Relaxed structures from a DFT study of H2S adsorbed on fluorinated α-Al2O3(0001), with 5.1 terminal F and 5.1 bridging F per nm²

They can include metastable forms and reference structures, such as a clean host or a free molecule. Learned potentials proposed many of the starting structures, and made any amorphous part.

A slab (Al56F28H2O70S), relaxed in r2SCAN+rVV10 with the first 42 atoms held:
157
Lattice="12.5758 0 0 -6.2879 10.891 0 0 0 28" pbc="T T F"
F 8.126 1.446 5.001
F 3.639 3.002 5.001
F -0.848 4.56 5
F 7.23 6.113 5.001
F 2.74 7.672 5
F -1.755 9.225 5
F 6.331 10.783 5
Al 0.031 0.167 6.603
Al 8.114 1.724 6.604
Al 3.624 3.28 6.603
Al -0.867 4.836 6.604
Al 7.217 6.391 6.604
Al 2.726 7.947 6.604
Al -1.766 9.503 6.603
F 8.436 0.029 7.319
F 3.944 1.585 7.319
F -0.547 3.14 7.318
F 7.538 4.697 7.318
F 3.046 6.253 7.318
F -1.444 7.808 7.318
F 6.639 9.364 7.318
O 11.106 0.622 7.385
O 1.325 1.072 7.357
O 6.614 2.178 7.385
O 9.409 2.628 7.357
O 2.123 3.734 7.385
O 4.918 4.184 7.357
O -2.368 5.29 7.385
O 0.427 5.74 7.357
O 5.716 6.846 7.385
O -4.065 7.295 7.357
O 1.225 8.402 7.385
O 4.02 8.852 7.357
O -3.267 9.957 7.385
O -0.472 10.407 7.357
Al 5.508 1.033 8.221
Al 1.017 2.589 8.221
Al 9.102 4.145 8.221
Al 4.61 5.701 8.221
Al 0.118 7.257 8.221
Al -4.372 8.813 8.221
Al 3.712 10.369 8.221
Al 2.663 0.469 8.54
Al 10.746 2.025 8.543
Al 6.257 3.582 8.542
Al 1.764 5.139 8.542
Al -2.726 6.694 8.544
Al 5.356 8.249 8.544
Al 0.866 9.805 8.543
O 4.286 0.115 9.458
O 6.816 0.53 9.482
O 9.611 0.901 9.47
O -0.203 1.665 9.468
O 2.32 2.083 9.488
O 5.12 2.46 9.466
O 7.883 3.223 9.469
O 10.407 3.638 9.491
O 0.628 4.011 9.468
O 3.391 4.778 9.469
O 5.916 5.194 9.489
O 8.714 5.567 9.471
O -1.1 6.33 9.468
O 1.425 6.745 9.487
O 4.219 7.122 9.471
O 6.984 7.888 9.47
O -3.068 8.306 9.485
O -0.27 8.678 9.463
O 2.494 9.447 9.466
O 5.017 9.86 9.487
O -4.762 10.235 9.466
Al 0.015 0.006 10.29
Al 8.098 1.564 10.297
Al 3.608 3.122 10.291
Al -0.881 4.678 10.295
Al 7.202 6.233 10.297
Al 2.704 7.792 10.3
Al -1.779 9.35 10.295
Al 5.378 1.034 10.813
Al 0.886 2.584 10.817
Al 8.97 4.144 10.823
Al 4.476 5.7 10.821
Al -0.014 7.257 10.826
Al -4.498 8.805 10.821
Al 3.571 10.363 10.825
O 11.152 0.511 11.628
O 1.103 0.927 11.65
O 3.864 1.699 11.643
O 6.662 2.076 11.628
O 2.168 3.627 11.63
O -2.32 5.183 11.641
O 5.763 6.735 11.634
O -1.532 7.912 11.635
O 1.288 8.289 11.612
O 6.563 9.471 11.65
O -3.216 9.846 11.628
O -0.7 10.282 11.618
O 8.348 0.136 11.659
O 9.188 2.486 11.652
O -0.624 3.249 11.653
O 4.695 4.046 11.655
O 7.458 4.806 11.659
O 0.204 5.597 11.658
O 2.968 6.36 11.665
O 8.291 7.149 11.655
O 3.801 8.707 11.652
Al 2.74 0.56 12.567
Al 10.811 2.122 12.572
Al 6.32 3.68 12.584
Al 1.826 5.244 12.582
Al -2.642 6.799 12.593
Al 5.424 8.348 12.575
Al 0.903 9.89 12.603
Al 7.964 1.558 12.889
Al 3.478 3.114 12.88
Al -1.015 4.675 12.891
Al 7.075 6.231 12.89
Al 2.56 7.79 12.896
Al -1.885 9.335 12.893
Al 6.175 10.888 12.881
F -0.299 8.849 13.644
O 6.86 0.436 13.743
O 2.377 1.966 13.727
O 10.461 3.525 13.737
O 5.961 5.093 13.749
O -3.012 8.201 13.733
O 5.071 9.753 13.734
F 9.537 1.015 13.811
O -0.428 1.508 13.762
F 5.042 2.571 13.798
O 7.665 3.079 13.764
F 0.555 4.104 13.803
O 3.157 4.621 13.767
F 8.636 5.678 13.817
O -1.306 6.175 13.799
O 1.465 6.651 13.762
F 4.143 7.234 13.817
O 6.766 7.744 13.765
O 2.282 9.306 13.765
F -4.837 10.346 13.806
O -2.218 10.857 13.755
Al 5.357 0.865 14.52
Al 0.873 2.406 14.482
Al 8.96 3.984 14.509
Al 4.449 5.543 14.497
Al -4.511 8.653 14.509
Al 3.57 10.213 14.507
Al -0.005 6.95 14.715
F -0.399 8.031 15.917
F 5.313 1.184 16.118
F 0.882 2.697 16.093
F 8.977 4.25 16.119
F 4.288 5.763 16.113
F -4.549 8.907 16.119
F 3.565 10.451 16.121
H 1.75 4.984 16.437
S 0.548 5.527 16.699
H 1.074 6.628 17.264

A slab (Al56F28H2O70S), relaxed in r2SCAN+rVV10 with the first 42 atoms held:
157
Lattice="12.5758 0 0 -6.2879 10.891 0 0 0 28" pbc="T T F"
F 8.126 1.446 5.001
F 3.639 3.002 5.001
F -0.848 4.56 5
F 7.23 6.113 5.001
F 2.74 7.672 5
F -1.755 9.225 5
F 6.331 10.783 5
Al 0.031 0.167 6.603
Al 8.114 1.724 6.604
Al 3.624 3.28 6.603
Al -0.867 4.836 6.604
Al 7.217 6.391 6.604
Al 2.726 7.947 6.604
Al -1.766 9.503 6.603
F 8.436 0.029 7.319
F 3.944 1.585 7.319
F -0.547 3.14 7.318
F 7.538 4.697 7.318
F 3.046 6.253 7.318
F -1.444 7.808 7.318
F 6.639 9.364 7.318
O 11.106 0.622 7.385
O 1.325 1.072 7.357
O 6.614 2.178 7.385
O 9.409 2.628 7.357
O 2.123 3.734 7.385
O 4.918 4.184 7.357
O -2.368 5.29 7.385
O 0.427 5.74 7.357
O 5.716 6.846 7.385
O -4.065 7.295 7.357
O 1.225 8.402 7.385
O 4.02 8.852 7.357
O -3.267 9.957 7.385
O -0.472 10.407 7.357
Al 5.508 1.033 8.221
Al 1.017 2.589 8.221
Al 9.102 4.145 8.221
Al 4.61 5.701 8.221
Al 0.118 7.257 8.221
Al -4.372 8.813 8.221
Al 3.712 10.369 8.221
Al 2.662 0.469 8.543
Al 10.749 2.026 8.541
Al 6.255 3.583 8.542
Al 1.766 5.138 8.544
Al -2.729 6.692 8.545
Al 5.357 8.249 8.542
Al 0.867 9.805 8.54
O 4.289 0.11 9.468
O 6.812 0.527 9.488
O 9.612 0.904 9.466
O -0.201 1.667 9.469
O 2.323 2.082 9.491
O 5.12 2.456 9.469
O 7.882 3.222 9.47
O 10.407 3.638 9.489
O 0.629 4.011 9.47
O 3.393 4.773 9.469
O 5.916 5.189 9.489
O 8.709 5.566 9.472
O -1.101 6.332 9.469
O 1.422 6.751 9.485
O 4.222 7.122 9.463
O 6.985 7.891 9.467
O -3.067 8.303 9.486
O -0.271 8.679 9.466
O 2.489 9.451 9.458
O 5.019 9.866 9.482
O -4.762 10.235 9.469
Al 0.015 0.008 10.297
Al 8.1 1.567 10.292
Al 3.611 3.122 10.296
Al -0.883 4.677 10.296
Al 7.194 6.236 10.304
Al 2.712 7.795 10.292
Al -1.783 9.342 10.289
Al 5.379 1.029 10.818
Al 0.885 2.588 10.821
Al 8.965 4.144 10.822
Al 4.478 5.7 10.827
Al -0.008 7.25 10.82
Al -4.515 8.805 10.825
Al 3.582 10.37 10.813
O 8.357 0.144 11.643
O 11.155 0.521 11.629
O 6.659 2.071 11.635
O 2.172 3.627 11.639
O -2.322 5.179 11.632
O 2.958 6.357 11.629
O 5.779 6.73 11.615
O -1.523 7.914 11.649
O 1.274 8.291 11.627
O 3.791 8.727 11.616
O -3.22 9.845 11.624
O -0.693 10.263 11.65
O 1.104 0.93 11.651
O 3.869 1.693 11.653
O 9.186 2.489 11.654
O -0.625 3.249 11.657
O 4.696 4.04 11.663
O 7.457 4.803 11.669
O 0.206 5.593 11.652
O 8.291 7.15 11.652
O 6.552 9.471 11.658
Al 2.727 0.565 12.568
Al 10.813 2.124 12.584
Al 6.319 3.687 12.591
Al 1.847 5.245 12.586
Al -2.665 6.789 12.576
Al 5.395 8.334 12.602
Al 0.945 9.895 12.565
Al 12.457 0.002 12.89
Al 7.974 1.561 12.882
Al 3.478 3.123 12.891
Al -1.011 4.675 12.888
Al 7.048 6.23 12.906
Al 2.605 7.78 12.888
Al -1.912 9.328 12.877
F 4.191 7.292 13.633
O 6.873 0.41 13.729
O 2.381 1.968 13.735
O 10.454 3.534 13.742
O 1.478 6.646 13.728
O -3.016 8.195 13.733
O 5.064 9.77 13.742
F 9.537 1.014 13.797
O -0.415 1.524 13.769
F 5.046 2.539 13.816
O 7.654 3.067 13.773
F 0.549 4.122 13.816
O 3.178 4.625 13.793
O 5.952 5.09 13.777
F 8.633 5.677 13.815
O -1.319 6.188 13.763
O 6.773 7.751 13.767
F -0.348 8.79 13.808
O 2.273 9.3 13.753
F -4.834 10.351 13.804
O -2.228 10.839 13.755
Al 5.364 0.84 14.469
Al 0.881 2.432 14.504
Al 8.948 3.986 14.507
Al -0.021 7.097 14.505
Al -4.515 8.657 14.509
Al 3.561 10.197 14.52
Al 4.473 5.406 14.717
F 4.12 6.522 15.902
F 5.336 1.058 16.1
F 0.955 2.715 16.113
F 8.873 4.227 16.121
F -0.045 7.341 16.118
F -4.509 8.931 16.117
F 3.514 10.518 16.118
H 4.894 2.757 16.579
S 4.917 4.098 16.759
H 3.645 4.171 17.189

A slab (Al56F28H2O70S), relaxed in r2SCAN+rVV10 with the first 42 atoms held:
157
Lattice="12.5758 0 0 -6.2879 10.891 0 0 0 28" pbc="T T F"
F 8.126 1.446 5.001
F 3.639 3.002 5.001
F -0.848 4.56 5
F 7.23 6.113 5.001
F 2.74 7.672 5
F -1.755 9.225 5
F 6.331 10.783 5
Al 0.031 0.167 6.603
Al 8.114 1.724 6.604
Al 3.624 3.28 6.603
Al -0.867 4.836 6.604
Al 7.217 6.391 6.604
Al 2.726 7.947 6.604
Al -1.766 9.503 6.603
F 8.436 0.029 7.319
F 3.944 1.585 7.319
F -0.547 3.14 7.318
F 7.538 4.697 7.318
F 3.046 6.253 7.318
F -1.444 7.808 7.318
F 6.639 9.364 7.318
O 11.106 0.622 7.385
O 1.325 1.072 7.357
O 6.614 2.178 7.385
O 9.409 2.628 7.357
O 2.123 3.734 7.385
O 4.918 4.184 7.357
O -2.368 5.29 7.385
O 0.427 5.74 7.357
O 5.716 6.846 7.385
O -4.065 7.295 7.357
O 1.225 8.402 7.385
O 4.02 8.852 7.357
O -3.267 9.957 7.385
O -0.472 10.407 7.357
Al 5.508 1.033 8.221
Al 1.017 2.589 8.221
Al 9.102 4.145 8.221
Al 4.61 5.701 8.221
Al 0.118 7.257 8.221
Al -4.372 8.813 8.221
Al 3.712 10.369 8.221
Al 2.66 0.469 8.545
Al 10.747 2.026 8.542
Al 6.257 3.581 8.54
Al 1.763 5.137 8.543
Al -2.725 6.694 8.542
Al 5.357 8.251 8.542
Al 0.868 9.806 8.544
O 4.288 0.108 9.469
O 6.812 0.527 9.484
O 9.612 0.898 9.463
O -0.201 1.667 9.467
O 2.322 2.079 9.486
O 5.119 2.456 9.466
O 7.879 3.227 9.457
O 10.409 3.642 9.482
O 0.627 4.012 9.469
O 3.391 4.778 9.468
O 5.913 5.195 9.489
O 8.713 5.571 9.467
O -1.099 6.334 9.469
O 1.424 6.75 9.491
O 4.221 7.123 9.469
O 6.983 7.889 9.471
O -3.067 8.305 9.489
O -0.269 8.679 9.47
O 2.494 9.441 9.469
O 5.018 9.856 9.489
O -4.765 10.233 9.472
Al 0.008 0.012 10.305
Al 8.102 1.571 10.292
Al 3.607 3.119 10.289
Al -0.884 4.675 10.297
Al 7.202 6.234 10.292
Al 2.712 7.789 10.296
Al -1.781 9.345 10.296
Al 5.382 1.026 10.82
Al 0.875 2.582 10.825
Al 8.972 4.147 10.813
Al 4.481 5.697 10.818
Al -0.013 7.255 10.821
Al -4.509 8.812 10.822
Al 3.58 10.367 10.827
O 8.347 0.134 11.629
O 11.168 0.507 11.616
O 3.867 1.69 11.649
O 6.664 2.068 11.627
O 9.181 2.504 11.616
O 2.17 3.622 11.625
O 7.458 4.812 11.644
O -2.319 5.188 11.63
O 5.761 6.739 11.636
O 1.274 8.294 11.639
O -3.22 9.846 11.633
O 1.104 0.927 11.653
O -0.635 3.247 11.658
O 4.697 4.039 11.65
O 0.205 5.598 11.651
O 2.971 6.361 11.654
O 8.288 7.157 11.654
O -1.524 7.917 11.657
O 3.798 8.708 11.663
O 6.559 9.471 11.67
O -0.693 10.261 11.653
Al 2.725 0.566 12.576
Al 10.784 2.111 12.602
Al 6.335 3.672 12.565
Al 1.828 5.233 12.568
Al -2.661 6.792 12.584
Al 5.421 8.355 12.592
Al 0.949 9.913 12.587
Al 12.437 0.007 12.906
Al 7.995 1.557 12.889
Al 3.478 3.104 12.878
Al -1.017 4.67 12.89
Al 7.076 6.229 12.882
Al 2.579 7.79 12.891
Al -1.909 9.342 12.889
F 9.581 1.069 13.633
O 6.867 0.423 13.729
O 2.374 1.972 13.734
O 10.454 3.547 13.743
O 5.975 5.077 13.729
O 1.482 6.636 13.735
O -3.02 8.202 13.743
O -0.413 1.528 13.767
F 5.041 2.567 13.808
O 7.663 3.077 13.754
F 0.555 4.128 13.804
O 3.162 4.615 13.756
F 8.638 5.682 13.798
O -1.313 6.191 13.77
F 4.148 7.207 13.817
O 6.756 7.734 13.774
F -0.35 8.79 13.816
O 2.279 9.293 13.793
O 5.053 9.757 13.778
F -4.842 10.344 13.816
O -2.218 10.855 13.763
Al 5.369 0.874 14.506
Al 0.875 2.434 14.509
Al 8.95 3.973 14.521
Al 4.466 5.508 14.469
Al -0.017 7.101 14.504
Al -4.526 8.653 14.508
Al 3.574 10.073 14.718
F 9.509 0.301 15.901
F 5.345 1.117 16.118
F 0.881 2.708 16.117
F 8.904 4.295 16.119
F 4.439 5.724 16.1
F 0.058 7.385 16.114
F -4.601 8.893 16.122
H 3.984 7.42 16.583
S 4.009 8.761 16.76
H 2.737 8.841 17.189
